Relaxed surfaces of BaO2K2 (P-3m1)

Miller indices refer to the conventional cell with roughly a = 4.2 Å, c = 6.8 Å. A slab's termination, or an adsorbate's site, needn't be the most stable one. Unless it was free, the lattice is the bulk crystal's, which may come from another functional.

A (0001) slab (2 Ba, 4 K and 4 O atoms), relaxed in r2SCAN+rVV10:
10
Lattice="4.1101 0 0 -2.055 3.5594 0 0 0 28.0165" pbc="T T F"
K 0 2.373 7.846
O 2.055 1.186 8.983
Ba 0 0 10.465
O 0 2.373 11.966
K 2.055 1.186 13.029
K 0 2.373 14.987
O 2.055 1.186 16.05
Ba 0 0 17.551
O 0 2.373 19.034
K 2.055 1.186 20.171

A (0001) slab (3 Ba, 6 K and 6 O atoms), relaxed in r2SCAN+rVV10 with the first 7 atoms held:
15
Lattice="4.1101 0 0 -2.055 3.5594 0 0 0 35.111" pbc="T T F"
K 2.055 1.186 13.022
K 0 2.373 14.995
O 2.055 1.186 16.059
Ba 0 0 17.556
O 0 2.373 19.053
K 2.055 1.186 20.116
K 0 2.373 22.089
K 0 2.373 7.838
O 2.055 1.186 8.976
Ba 0 0 10.46
O 0 2.373 11.958
O 2.055 1.186 23.153
Ba 0 0 24.651
O 0 2.373 26.135
K 2.055 1.186 27.273
